Relaxed structures from a DFT study of gaseous AlMe3(NMe3); name: trimethyl(trimethylamine)aluminium

They can include metastable forms and fragments. An ion may have rearranged or come apart. Learned potentials proposed many of the starting structures.

The neutral form of AlMe3(NMe3) (1 Al, 6 C, 18 H and 1 N atoms, singlet), relaxed in ωB97X-D3(BJ):
26
pbc="F F F"
Al -0.9 -0.519 0.199
C -0.407 -2.401 -0.181
H -1.22 -3.06 0.174
H -0.285 -2.619 -1.257
H 0.507 -2.751 0.331
C -2.166 0.303 -1.086
H -2.466 1.331 -0.817
H -3.096 -0.294 -1.099
H -1.81 0.327 -2.132
C -1.231 -0.096 2.106
H -1.198 0.981 2.352
H -2.25 -0.433 2.374
H -0.546 -0.613 2.801
C 1.382 0.084 -1.51
N 0.87 0.502 -0.192
C 0.597 1.95 -0.193
C 1.852 0.175 0.857
H 0.615 0.271 -2.273
H 1.603 -0.99 -1.49
H 2.299 0.644 -1.766
H 1.528 2.522 -0.352
H -0.118 2.185 -0.991
H 0.154 2.237 0.77
H 1.997 -0.913 0.893
H 2.82 0.666 0.652
H 1.471 0.51 1.83

The cation of AlMe3(NMe3) (1 Al, 6 C, 18 H and 1 N atoms, charge +1, doublet), relaxed in ωB97X-D3(BJ):
26
pbc="F F F"
Al -0.631 -0.605 0.383
C -0.481 -2.397 -0.335
H -1.326 -3.013 0.015
H -0.475 -2.441 -1.436
H 0.44 -2.894 0.018
C -2.336 0.21 -1.018
H -2.502 1.205 -0.596
H -3.05 -0.58 -0.759
H -1.807 0.118 -1.974
C -1.365 0.054 2.053
H -1.489 1.146 2.11
H -2.354 -0.4 2.235
H -0.719 -0.253 2.895
C 1.446 0.082 -1.505
N 0.937 0.487 -0.169
C 0.648 1.943 -0.158
C 1.963 0.176 0.867
H 0.678 0.273 -2.268
H 1.688 -0.988 -1.5
H 2.349 0.66 -1.755
H 1.569 2.512 -0.363
H -0.093 2.179 -0.934
H 0.254 2.235 0.823
H 2.148 -0.908 0.888
H 2.906 0.694 0.633
H 1.604 0.506 1.851
